Relaxed point defects in HoBeSi (I41md)

Each is one defect in a periodic cell, named by the atoms that it adds and removes. Nearby atoms may have rearranged, and its site needn't be the most stable one. Unless it was free, the lattice is the bulk crystal's, which may come from another functional.

One Ho vacancy (Be18Ho17Si18), relaxed in r2SCAN:
53
Lattice="5.8707 5.8707 6.7099 5.8707 -5.8707 6.7099 23.4827 0 13.4199" pbc="T T T"
Ho 3.916 -1.954 3.357
Ho 3.916 1.954 3.357
Be 5.871 0 4.46
Si 7.823 0 5.6
Ho 5.871 -1.957 6.683
Ho 9.776 -1.961 6.713
Ho 5.871 1.957 6.683
Ho 9.776 1.961 6.713
Be 7.894 -3.917 7.819
Be 7.805 0 7.819
Be 11.741 0 7.829
Be 7.894 3.917 7.819
Si 11.741 -1.944 8.957
Si 11.741 1.944 8.957
Ho 9.756 0 10.046
Ho 13.726 0 10.046
Ho 13.696 -3.916 10.067
Ho 17.612 0 10.067
Ho 13.696 3.916 10.067
Be 11.741 -1.999 11.202
Be 15.658 -1.985 11.181
Be 11.741 1.999 11.202
Be 15.658 1.985 11.181
Si 13.713 -1.959 12.292
Si 17.612 -1.954 12.308
Si 13.713 1.959 12.292
Si 17.612 1.954 12.308
Ho 19.578 -3.91 13.422
Ho 15.64 0 13.421
Ho 19.584 0 13.421
Ho 19.578 3.91 13.422
Be 17.612 -1.96 14.534
Be 21.459 -1.954 14.529
Be 17.612 1.96 14.534
Be 21.459 1.954 14.529
Si 21.541 -3.901 15.647
Si 21.541 3.901 15.647
Si 17.612 0 15.655
Si 21.541 0 15.655
Si 25.424 0 15.655
Ho 23.483 -1.934 16.786
Ho 23.483 1.934 16.786
Be 25.437 -3.885 17.891
Be 21.522 0 17.892
Be 25.443 0 17.892
Be 25.437 3.885 17.891
Si 27.381 -3.912 19.002
Si 23.483 0 19.018
Si 27.401 0 19.02
Si 27.381 3.912 19.002
Be 27.419 0 21.239
Si 31.295 -1.969 22.357
Si 31.295 1.969 22.357

One Be vacancy (Be17Ho18Si18), relaxed in r2SCAN:
53
Lattice="5.8707 5.8707 6.7099 5.8707 -5.8707 6.7099 23.4827 0 13.4199" pbc="T T T"
Si 1.966 0 2.227
Ho 3.91 -1.957 3.359
Ho 3.91 1.957 3.359
Be 5.871 0 4.48
Si 7.835 0 5.605
Be 7.85 -3.912 7.821
Be 7.807 0 7.825
Be 7.85 3.912 7.821
Si 7.838 -1.947 8.944
Si 7.838 1.947 8.944
Si 11.741 -2.025 8.982
Si 11.741 2.025 8.982
Ho 13.702 -3.914 10.069
Ho 9.82 0 10.061
Ho 13.663 0 10.061
Ho 13.702 3.914 10.069
Be 11.741 -1.977 11.184
Be 15.65 -1.943 11.175
Be 15.65 1.943 11.175
Be 11.741 1.977 11.184
Si 13.7 -1.959 12.308
Si 17.612 -1.946 12.298
Si 17.612 1.946 12.298
Si 13.7 1.959 12.308
Ho 15.7 -3.909 13.423
Ho 19.524 -3.909 13.423
Ho 15.654 0 13.419
Ho 19.57 0 13.419
Ho 23.483 0 13.426
Ho 15.7 3.909 13.423
Ho 19.524 3.909 13.423
Be 21.503 -1.958 14.531
Be 17.612 -1.938 14.542
Be 17.612 1.938 14.542
Be 21.503 1.958 14.531
Si 21.517 0 15.646
Si 21.515 -3.923 15.654
Si 17.612 0 15.672
Si 21.515 3.923 15.654
Ho 23.483 -1.955 16.772
Ho 23.483 1.955 16.772
Be 25.445 -3.927 17.885
Be 21.526 0 17.88
Be 25.439 0 17.88
Be 25.445 3.927 17.885
Si 27.395 -3.911 19.018
Si 23.483 0 18.974
Si 27.389 0 19.025
Si 27.395 3.911 19.018
Ho 29.353 -1.95 20.143
Ho 29.353 1.95 20.143
Be 27.417 0 21.245
Ho 29.353 0 23.477

One Si vacancy (Be18Ho18Si17), relaxed in r2SCAN:
53
Lattice="5.8707 5.8707 6.7099 5.8707 -5.8707 6.7099 23.4827 0 13.4199" pbc="T T T"
Be 5.871 0 4.461
Si 7.818 0 5.598
Ho 9.764 -1.95 6.717
Ho 9.764 1.95 6.717
Be 7.819 -3.915 7.819
Be 7.827 0 7.832
Be 7.819 3.915 7.819
Be 11.741 0 7.906
Si 11.741 -1.965 8.933
Si 11.741 1.965 8.933
Ho 9.787 -3.908 10.065
Ho 13.696 -3.908 10.065
Ho 9.771 0 10.067
Ho 13.712 0 10.067
Ho 17.612 0 10.072
Ho 9.787 3.908 10.065
Ho 13.696 3.908 10.065
Be 15.656 -1.982 11.177
Be 11.741 -1.944 11.172
Be 11.741 1.944 11.172
Be 15.656 1.982 11.177
Si 13.697 -1.954 12.303
Si 17.612 -1.983 12.306
Si 13.697 1.954 12.303
Si 17.612 1.983 12.306
Ho 15.655 0 13.42
Ho 19.569 0 13.42
Ho 23.483 0 13.422
Be 17.612 -1.953 14.528
Be 21.534 -1.955 14.529
Be 17.612 1.953 14.528
Be 21.534 1.955 14.529
Si 21.54 -3.906 15.659
Si 17.612 0 15.655
Si 21.532 0 15.665
Si 25.433 0 15.665
Si 21.54 3.906 15.659
Ho 23.483 -1.943 16.774
Ho 23.483 1.943 16.774
Be 21.422 0 17.849
Be 25.544 0 17.849
Be 25.438 -3.889 17.887
Be 25.438 3.889 17.887
Si 27.398 -3.917 19.013
Si 27.406 0 19.018
Si 27.398 3.917 19.013
Ho 25.46 -1.95 20.137
Ho 29.353 -1.963 20.136
Ho 25.46 1.95 20.137
Ho 29.353 1.963 20.136
Be 27.397 0 21.252
Si 31.296 -1.965 22.369
Si 31.296 1.965 22.369
